Relaxed crystal structures

CeNiIrH2 (P63/mmc), relaxed in r2SCAN:
{"group": "P6_3/mmc", "cell": {"a": 4.186, "c": 8.54}, "sites": [["Ce", "2a", 0, 0, 0], ["Ni", "2c", "1/3", "2/3", 0.25], ["Ir", "2d", "1/3", "2/3", 0.75], ["H", "4f", "1/3", "2/3", 0.5533]]}

ThNi2H2 (P6/mmm), relaxed in r2SCAN:
{"group": "P6/mmm", "cell": {"a": 4.322, "c": 3.49}, "sites": [["Th", "1a", 0, 0, 0], ["Ni", "2d", "1/3", "2/3", 0.5], ["H", "2c", "1/3", "2/3", 0]]}

TiNiH (P4/mmm), relaxed in r2SCAN:
{"group": "P4/mmm", "cell": {"a": 2.846, "c": 3.542}, "sites": [["Ti", "1d", 0.5, 0.5, 0.5], ["Ni", "1a", 0, 0, 0], ["H", "1b", 0, 0, 0.5]]}

ScIrH (P4/mmm), relaxed in r2SCAN:
{"group": "P4/mmm", "cell": {"a": 3.13, "c": 3.661}, "sites": [["Sc", "1d", 0.5, 0.5, 0.5], ["Ir", "1a", 0, 0, 0], ["H", "1b", 0, 0, 0.5]]}

TiIrH (P4/mmm), relaxed in r2SCAN:
{"group": "P4/mmm", "cell": {"a": 2.907, "c": 3.755}, "sites": [["Ti", "1d", 0.5, 0.5, 0.5], ["Ir", "1a", 0, 0, 0], ["H", "1b", 0, 0, 0.5]]}

HfIrH (Cmcm), relaxed in r2SCAN:
{"group": "Cmcm", "cell": {"a": 3.341, "b": 10.456, "c": 4.407}, "sites": [["Hf", "4c", 0, 0.14, 0.25], ["Ir", "4c", 0, 0.4081, 0.25], ["H", "4c", 0, 0.8421, 0.25]]}

ZrIrH (Cmcm), relaxed in r2SCAN:
{"group": "Cmcm", "cell": {"a": 3.387, "b": 10.497, "c": 4.43}, "sites": [["Zr", "4c", 0, 0.1397, 0.25], ["Ir", "4c", 0, 0.4083, 0.25], ["H", "4c", 0, 0.8464, 0.25]]}

HfNiH (Cmcm), relaxed in r2SCAN:
{"group": "Cmcm", "cell": {"a": 3.263, "b": 10.186, "c": 3.982}, "sites": [["Hf", "4c", 0, 0.1412, 0.25], ["Ni", "4c", 0, 0.4294, 0.25], ["H", "4c", 0, 0.7773, 0.25]]}

HfNiH (P-1), relaxed in r2SCAN:
{"group": "P-1", "cell": {"a": 5.191, "b": 5.137, "c": 5.326, "alpha": 101.67, "beta": 100.29, "gamma": 100.48}, "sites": [["Hf", "2i", 0.836, 0.0359, 0.7388], ["Hf", "2i", 0.2765, 0.5906, 0.7093], ["Ni", "2i", 0.3872, 0.1329, 0.8507], ["Ni", "2i", 0.7987, 0.5497, 0.8537], ["H", "2i", 0.5417, 0.2962, 0.6483], ["H", "2i", -0.0046, 0.76, 0.5039]]}

Hf2NiIrH2 (P-1), relaxed in r2SCAN:
{"group": "P-1", "cell": {"a": 5.398, "b": 5.344, "c": 5.428, "alpha": 102.83, "beta": 100.98, "gamma": 101.03}, "sites": [["Hf", "2i", 0.8358, 0.0355, 0.7474], ["Hf", "2i", 0.2837, 0.5941, 0.7085], ["Ni", "2i", 0.3893, 0.1268, 0.8451], ["Ir", "2i", 0.7993, 0.5564, 0.8288], ["H", "2i", 0.5313, 0.2657, 0.6442], ["H", "2i", 1.1559, 0.9293, 0.6183]]}

Hf3Ni2IrH3 (C2/c), relaxed in r2SCAN:
{"group": "C2/c", "cell": {"a": 9.014, "b": 10.253, "c": 5.276, "beta": 120.56}, "sites": [["Hf", "4e", 0, 0.1126, 0.25], ["Hf", "8f", 0.1455, 0.3902, 0.1098], ["Ni", "8f", 0.1953, 0.3255, 0.6361], ["Ir", "4e", 0, 0.835, 0.25], ["H", "4e", 0, 0.4937, 0.25], ["H", "8f", 0.1776, 0.0793, 0.0611]]}

Hf3Ni2IrH3 (P-1), relaxed in r2SCAN:
{"group": "P-1", "cell": {"a": 7.731, "b": 5.34, "c": 6.826, "alpha": 107.88, "beta": 57.21, "gamma": 83.87}, "sites": [["Hf", "2i", 0.5749, 0.9897, 0.2244], ["Hf", "2i", 0.2263, 0.6855, 0.2051], ["Hf", "2i", 0.8586, 0.4259, 0.2332], ["Ni", "2i", 0.1615, 0.2566, 0.3428], ["Ni", "2i", 0.4787, 0.5182, 0.3222], ["Ir", "2i", 0.8348, 0.9831, 0.3601], ["H", "2i", 0.4066, 0.2888, 0.1514], ["H", "2i", 0.1012, 0.0531, 0.1669], ["H", "2i", 0.8265, 0.5966, 0.0126]]}
